Relaxed structures from a DFT study of the etch step (*O)SiF3 + HCl(g) + H2O(g) → *OH + H2O(g) + SiClF3(g) (HCl breaking the last Si-O back bond, with H2O as the proton's relay; once the site has reacted with 1 HF) on α-quartz SiO2(0001) with 9.7 geminal silanols per nm²

They can include metastable forms, forms that only their symmetry keeps from distorting, and reference structures, such as a clean host or a free molecule. Many lattices were held, and may come from another functional. Learned potentials proposed many of the starting structures, and made any amorphous part.

A slab (1 Cl, 3 F, 30 H, 83 O and 35 Si atoms), relaxed in r2SCAN+rVV10 with the first 56 atoms held:
152
Lattice="12.8783 0 0 -6.4392 11.153 0 0 0 27.5" pbc="T T F"
O 4.898 0.035 6
H 0.004 0.703 6.009
O 0.299 1.628 6
H 8.283 2.296 6.009
O 8.578 3.221 6
H 3.683 3.89 6.009
O 3.978 4.815 6
H -0.916 5.483 6.009
O -0.621 6.408 6
H 7.363 7.076 6.009
O 7.658 8.001 6
H 2.764 8.669 6.009
O 3.058 9.595 6
H -1.836 10.263 6.009
H 6.634 0.006 6.192
H 2.035 1.599 6.192
H 10.314 3.192 6.192
H 5.714 4.786 6.192
H 1.115 6.379 6.192
H -3.484 7.972 6.192
H 4.794 9.565 6.192
O 7.541 0.274 6.441
O 2.942 1.867 6.441
O -1.658 3.46 6.441
O 6.621 5.053 6.441
O 2.022 6.647 6.441
O -2.578 8.24 6.441
O 5.701 9.833 6.441
Si 4.106 0.968 7.098
Si -0.493 2.562 7.098
Si 7.786 4.155 7.098
Si 3.187 5.748 7.098
Si -1.413 7.341 7.098
Si 6.866 8.935 7.098
Si 2.267 10.528 7.098
O 9.677 0.513 7.697
O 5.077 2.107 7.697
O 0.478 3.7 7.697
O 8.757 5.293 7.697
O 4.157 6.887 7.697
O -0.442 8.48 7.697
O -5.042 10.073 7.697
O -0.869 1.538 8.291
O 7.41 3.131 8.291
O 2.81 4.724 8.291
O -1.789 6.317 8.291
O 6.49 7.911 8.291
O 1.891 9.504 8.291
O -2.709 11.097 8.291
Si 10.744 0.739 8.89
Si 6.144 2.333 8.89
Si 1.545 3.926 8.89
Si -3.054 5.519 8.89
Si 5.225 7.113 8.89
Si 0.625 8.706 8.89
Si -3.974 10.299 8.89
O 6.628 0.916 9.484
O 2.041 2.519 9.509
O 10.326 4.102 9.468
O 5.697 5.695 9.488
O 1.096 7.299 9.519
O -3.476 8.89 9.488
O 4.817 10.479 9.476
O 10.035 1.562 10.078
O 5.463 3.162 10.095
O 0.851 4.768 10.084
O 9.153 6.376 10.101
O 4.498 7.941 10.067
O -0.076 9.551 10.087
O -4.668 11.134 10.084
Si 1.708 1.469 10.695
Si 9.981 3.062 10.655
Si 5.4 4.657 10.691
Si 0.823 6.25 10.721
Si -3.741 7.875 10.718
Si 4.455 9.438 10.661
Si -0.115 11.044 10.697
O 8.492 3.313 11.218
O 2.986 9.735 11.248
O 0.223 1.707 11.283
O 3.932 4.835 11.334
O 4.869 0.164 11.355
O -0.617 6.467 11.421
O 7.715 8.169 11.424
O -1.826 3.258 11.846
O 6.521 4.912 11.832
O -2.594 8.105 11.836
O 7.423 0.109 11.86
O 2.781 1.653 11.898
O 1.958 6.45 11.858
O 5.521 9.576 11.857
Si -0.489 2.589 12.439
Si 7.844 4.193 12.404
Si 4.144 1.051 12.494
Si 3.235 5.708 12.503
Si -1.335 7.389 12.54
Si 6.87 9.001 12.522
Si 2.328 10.596 12.453
O 0.522 3.74 12.934
O 8.925 5.258 12.941
O 9.786 0.567 12.995
O 5.098 2.246 13.024
O 4.312 6.764 13.056
O -0.289 8.468 13.128
O -5.137 10.26 13.071
H -5.69 10.849 13.606
O -0.83 1.658 13.718
O 7.454 3.259 13.657
O 2.006 9.614 13.692
O 3.863 0.1 13.789
O 2.781 4.786 13.755
O -1.846 6.532 13.813
O 6.502 8.037 13.773
Si 6.221 2.375 14.193
Si 1.455 4.004 14.234
Si 10.786 0.784 14.264
Si -3.052 5.552 14.259
Si 5.262 7.148 14.304
Si 0.795 8.74 14.303
O 6.828 0.988 14.689
O 5.043 10.595 14.807
H 6.409 0.13 14.883
O 1.991 2.646 14.937
O -2.284 4.286 14.9
O 1.551 7.449 14.924
O 5.93 5.825 15.007
F -3.207 9.079 15.098
H 4.607 9.776 15.111
Si -3.198 10.653 15.105
H 10.214 3.418 15.162
H -0.367 4.794 15.247
H 6.89 5.914 15.172
H 1.089 6.614 15.163
H 1.342 2.063 15.344
O 0.596 4.955 15.257
H 3.403 7.804 15.337
O 10.056 1.694 15.4
O 8.827 6.257 15.351
H -3.978 7.216 15.431
O 4.359 8.006 15.355
O -0.013 9.599 15.434
O 5.595 3.135 15.513
H 5.535 4.115 15.453
F -4.638 11.134 15.524
H 9.432 1.246 16.014
H 0.545 9.91 16.188
F -2.311 11.096 16.345
H 5.875 2.342 16.81
Cl 8.233 0.046 17.397
H 5.243 1.053 17.473
H 6.905 1.086 17.495
O 5.971 1.686 17.589

A slab (28 H, 82 O and 34 Si atoms), relaxed in r2SCAN+rVV10 with the first 56 atoms held:
144
Lattice="12.8783 0 0 -6.4392 11.153 0 0 0 27.5" pbc="T T F"
O 4.898 0.035 6
H 0.004 0.703 6.009
O 0.299 1.628 6
H 8.283 2.296 6.009
O 8.578 3.221 6
H 3.683 3.89 6.009
O 3.978 4.815 6
H -0.916 5.483 6.009
O -0.621 6.408 6
H 7.363 7.076 6.009
O 7.658 8.001 6
H 2.764 8.669 6.009
O 3.058 9.595 6
H -1.836 10.263 6.009
H 6.634 0.006 6.192
H 2.035 1.599 6.192
H 10.314 3.192 6.192
H 5.714 4.786 6.192
H 1.115 6.379 6.192
H -3.484 7.972 6.192
H 4.794 9.565 6.192
O 7.541 0.274 6.441
O 2.942 1.867 6.441
O -1.658 3.46 6.441
O 6.621 5.053 6.441
O 2.022 6.647 6.441
O -2.578 8.24 6.441
O 5.701 9.833 6.441
Si 4.106 0.968 7.098
Si -0.493 2.562 7.098
Si 7.786 4.155 7.098
Si 3.187 5.748 7.098
Si -1.413 7.341 7.098
Si 6.866 8.935 7.098
Si 2.267 10.528 7.098
O 9.677 0.513 7.697
O 5.077 2.107 7.697
O 0.478 3.7 7.697
O 8.757 5.293 7.697
O 4.157 6.887 7.697
O -0.442 8.48 7.697
O -5.042 10.073 7.697
O -0.869 1.538 8.291
O 7.41 3.131 8.291
O 2.81 4.724 8.291
O -1.789 6.317 8.291
O 6.49 7.911 8.291
O 1.891 9.504 8.291
O -2.709 11.097 8.291
Si 10.744 0.739 8.89
Si 6.144 2.333 8.89
Si 1.545 3.926 8.89
Si -3.054 5.519 8.89
Si 5.225 7.113 8.89
Si 0.625 8.706 8.89
Si -3.974 10.299 8.89
O 6.615 0.912 9.483
O 2.048 2.524 9.514
O 10.312 4.098 9.47
O 5.697 5.686 9.468
O 1.096 7.3 9.53
O -3.504 8.875 9.472
O 4.789 10.472 9.474
O 10.028 1.565 10.076
O 5.476 3.164 10.105
O 0.842 4.764 10.077
O 9.141 6.362 10.097
O 4.538 7.939 10.093
O -0.067 9.55 10.087
O -4.629 11.146 10.1
Si 1.767 1.481 10.722
Si 9.985 3.061 10.664
Si 5.417 4.666 10.689
Si 0.806 6.239 10.719
Si -3.782 7.863 10.701
Si 4.487 9.439 10.68
Si -0.089 11.039 10.7
O 0.292 1.71 11.341
O 8.518 3.319 11.284
O 3.955 4.859 11.344
O 3.015 9.661 11.306
O 4.912 0.11 11.409
O -0.658 6.44 11.381
O 7.67 8.121 11.408
O 7.482 0.128 11.826
O -1.794 3.254 11.826
O 6.544 4.941 11.819
O -2.627 8.117 11.809
O 5.583 9.669 11.833
O 2.896 1.701 11.872
O 1.924 6.417 11.878
Si -0.457 2.615 12.449
Si 7.864 4.251 12.43
Si 4.225 1.054 12.522
Si 3.236 5.718 12.508
Si -1.348 7.405 12.477
Si 6.912 9.053 12.508
Si 2.357 10.593 12.453
O 9.864 0.536 12.947
O 0.528 3.804 12.912
O 8.954 5.34 12.925
O -0.255 8.487 12.965
O -5.076 10.298 13.005
O 5.253 2.165 13.078
O 4.26 6.828 13.055
H -4.152 10.209 13.279
O 7.471 3.407 13.74
O 1.941 9.717 13.747
O 3.828 0.082 13.808
O -0.832 1.757 13.773
O 2.82 4.775 13.766
O -1.836 6.632 13.816
O 6.458 8.133 13.762
Si 1.47 4.014 14.216
Si -3.02 5.61 14.241
Si 0.663 8.863 14.247
Si 10.764 0.878 14.259
Si 6.267 2.492 14.324
Si 5.211 7.263 14.291
H 3.332 0.585 14.474
H -1.152 10.015 14.819
O 7.079 1.209 14.898
O 1.891 2.575 14.862
O -2.205 4.375 14.891
H 1.14 1.977 14.977
O 5.846 5.961 15.042
O 1.347 7.64 15.048
O 4.942 10.78 15.035
H 10.268 3.489 15.074
H 6.693 0.349 15.156
H 8.903 1.664 15.215
O 9.86 1.866 15.21
H -0.317 4.807 15.25
O 0.643 4.989 15.244
H 6.811 6.004 15.165
H 0.959 6.748 15.178
O -0.284 9.809 15.204
H 4.548 9.896 15.164
O 8.795 6.267 15.307
H 3.33 7.954 15.288
O 4.283 8.157 15.297
H 5.365 4.195 15.422
O 5.475 3.232 15.512
H 9.095 6.378 16.213
